Relaxed structures: Fm-3m NdS(100) on I4/mmm Sr2TiO4(001)

5 cells of NdS(100) on 5 of Sr2TiO4(001), with [03-1] along [2-10]; the film is strained by −4.3% and −4.3% in the plane and +0.5% along its normal. The learned potential PET-MAD placed the film on the substrate, for up to three pairs of terminations. DFT then relaxed up to 6 Å on each side of the interface, with the rest of the substrate held and the rest of the film rigid, and the same atoms of each slab alone.

The interface (25 Nd, 60 O, 25 S, 30 Sr and 15 Ti atoms), relaxed in r2SCAN+rVV10:
155
Lattice="3.8813 7.7626 0 -7.7626 3.8813 0 0 0 46.08" pbc="T T F"
O -3.888 3.88 7.041
O -0.007 3.88 7.041
O -3.888 7.762 7.041
O -0.007 7.762 7.041
O 3.874 7.762 7.041
Sr -1.936 1.946 7.208
Sr -5.817 5.828 7.208
Sr -1.936 5.828 7.208
Sr 1.946 5.828 7.208
Sr -1.936 9.709 7.208
Ti 0.002 0.004 8.981
O -3.884 1.941 8.993
O -0.003 1.942 8.993
O -5.825 3.882 8.995
Ti -3.879 3.885 8.981
O -1.944 3.882 8.995
Ti 0.002 3.885 8.981
O 1.937 3.883 8.995
O -3.884 5.823 8.993
O -0.003 5.823 8.993
Ti -3.879 7.767 8.981
O -1.944 7.764 8.995
Ti 0.002 7.767 8.981
O 1.937 7.764 8.995
O -3.884 9.704 8.993
Sr -1.939 1.944 10.84
Sr -5.82 5.825 10.84
Sr -1.939 5.825 10.84
Sr 1.942 5.825 10.84
Sr -1.939 9.706 10.84
O -3.886 3.882 10.994
O -0.005 3.882 10.994
O -3.886 7.764 10.994
O -0.005 7.763 10.994
O 3.876 7.763 10.994
O -1.941 1.941 13.307
O -5.822 5.822 13.307
O -1.941 5.822 13.307
O 1.941 5.822 13.307
O -1.941 9.703 13.307
Sr 0 0 13.466
Sr -3.881 3.881 13.466
Sr 0 3.881 13.466
Sr -3.881 7.763 13.466
Sr 0 7.763 13.466
O -3.881 1.941 15.297
Ti -1.941 1.941 15.297
O 0 1.941 15.297
O -5.822 3.881 15.297
O -1.941 3.881 15.297
O 1.941 3.881 15.297
Ti -5.822 5.822 15.297
O -3.881 5.822 15.297
Ti -1.941 5.822 15.297
O 0 5.822 15.297
Ti 1.941 5.822 15.297
O -1.941 7.763 15.297
O 1.941 7.763 15.297
O -3.881 9.703 15.297
Ti -1.941 9.703 15.297
Sr 0 0 17.128
Sr -3.881 3.881 17.128
Sr 0 3.881 17.128
Sr -3.881 7.763 17.128
Sr 0 7.763 17.128
O -1.941 1.941 17.287
O -5.822 5.822 17.287
O -1.941 5.822 17.287
O 1.941 5.822 17.287
O -1.941 9.703 17.287
O -7.687 3.876 19.576
O 0.003 3.881 19.613
O -3.872 3.998 19.635
O -3.888 7.646 19.635
O -0.07 7.767 19.574
Sr -1.884 1.915 19.765
Sr -5.939 5.826 19.756
Sr -1.82 5.818 19.756
Sr 1.889 5.847 19.764
Sr -1.939 9.703 19.758
Ti -3.877 3.897 21.469
Ti -3.88 7.746 21.47
O 1.944 7.762 21.473
O -0.01 1.946 21.593
O -3.874 1.987 21.579
O 0.017 5.816 21.59
Ti 0.035 7.762 21.633
Ti 3.852 7.762 21.634
O -3.882 9.655 21.582
O -5.791 3.904 21.665
O -1.978 3.914 21.711
Ti 0.003 3.882 21.706
O -5.779 7.729 21.714
O -1.965 7.739 21.662
O -3.879 5.821 21.913
Sr -1.936 9.703 23.355
Sr -1.96 1.979 23.469
Sr -5.851 5.726 23.457
Sr 1.967 5.782 23.471
Sr -1.909 5.918 23.459
O 0.115 7.736 23.498
O 3.77 7.789 23.501
O 0.002 3.884 23.584
O -4.026 3.553 24.11
O -3.717 8.082 24.11
Nd -4.215 3.161 26.322
Nd -3.517 8.469 26.322
S -1.516 2.704 26.633
S 1.55 5.044 26.635
S -0.767 8.15 26.621
S -3.08 11.242 26.62
S -3.864 5.815 26.767
Nd 1.958 7.756 26.992
Nd -1.127 5.427 27.07
Nd -6.6 6.202 27.072
Nd -1.541 2.707 29.638
S -4.251 3.101 29.604
Nd 1.578 5.041 29.639
Nd -0.758 8.152 29.611
S -3.474 8.529 29.604
Nd -3.086 11.24 29.612
Nd -3.863 5.815 29.658
S -1.151 5.429 29.795
S -6.574 6.201 29.796
S 1.959 7.755 29.754
S -1.534 2.71 32.582
Nd -4.251 3.099 32.582
S -6.968 3.487 32.582
S 1.571 5.039 32.582
Nd -1.146 5.427 32.582
S -3.863 5.815 32.582
Nd -6.58 6.204 32.582
Nd 1.959 7.756 32.582
S -0.758 8.144 32.582
Nd -3.475 8.532 32.582
S -4.253 3.104 35.535
S -1.148 5.432 35.535
S -6.582 6.209 35.535
S 1.957 7.761 35.535
S -3.477 8.537 35.535
Nd -1.535 2.714 35.566
Nd -6.968 3.491 35.566
Nd 1.57 5.043 35.566
Nd -3.863 5.819 35.566
Nd -0.758 8.148 35.566
Nd -4.251 3.105 38.397
Nd -1.146 5.434 38.397
Nd -6.58 6.21 38.397
Nd 1.959 7.762 38.397
Nd -3.475 8.539 38.397
S -1.534 2.717 38.787
S -6.968 3.493 38.787
S 1.571 5.046 38.787
S -3.863 5.822 38.787
S -0.758 8.151 38.787

The strained slab of Fm-3m NdS(100) alone (25 Nd and 25 S atoms), relaxed in r2SCAN+rVV10:
50
Lattice="3.8813 7.7626 0 -7.7626 3.8813 0 0 0 25.6" pbc="T T F"
S -1.53 2.706 6.817
S -6.964 3.482 6.817
S 1.575 5.034 6.817
S -3.859 5.811 6.817
S -0.754 8.139 6.817
Nd -4.247 3.094 7.163
Nd -1.142 5.423 7.163
Nd -6.576 6.199 7.163
Nd 1.963 7.751 7.163
Nd -3.471 8.528 7.163
Nd -1.53 2.705 9.838
Nd 1.575 5.033 9.838
Nd -3.859 5.81 9.838
Nd -0.754 8.138 9.838
Nd -3.083 11.244 9.838
S -4.247 3.093 9.946
S -1.142 5.421 9.946
S -6.576 6.198 9.946
S 1.963 7.75 9.946
S -3.471 8.527 9.946
S -1.53 2.703 12.799
Nd -4.247 3.091 12.799
S 1.575 5.031 12.799
Nd -1.142 5.419 12.799
S -3.859 5.808 12.799
Nd -6.576 6.196 12.799
Nd 1.963 7.748 12.799
S -0.754 8.136 12.799
Nd -3.47 8.524 12.799
S -3.082 11.241 12.799
Nd -1.53 2.706 15.784
S -4.249 3.096 15.752
Nd -6.964 3.483 15.784
Nd 1.575 5.035 15.784
S -1.144 5.424 15.752
Nd -3.859 5.811 15.784
S -6.578 6.201 15.752
S 1.961 7.753 15.752
Nd -0.754 8.14 15.784
S -3.473 8.53 15.752
Nd -4.247 3.097 18.615
Nd -1.142 5.426 18.615
Nd -6.576 6.202 18.615
Nd 1.963 7.755 18.615
Nd -3.47 8.531 18.615
S -1.53 2.709 19.005
S -6.964 3.486 19.005
S 1.575 5.038 19.005
S -3.858 5.814 19.005
S -0.754 8.143 19.005
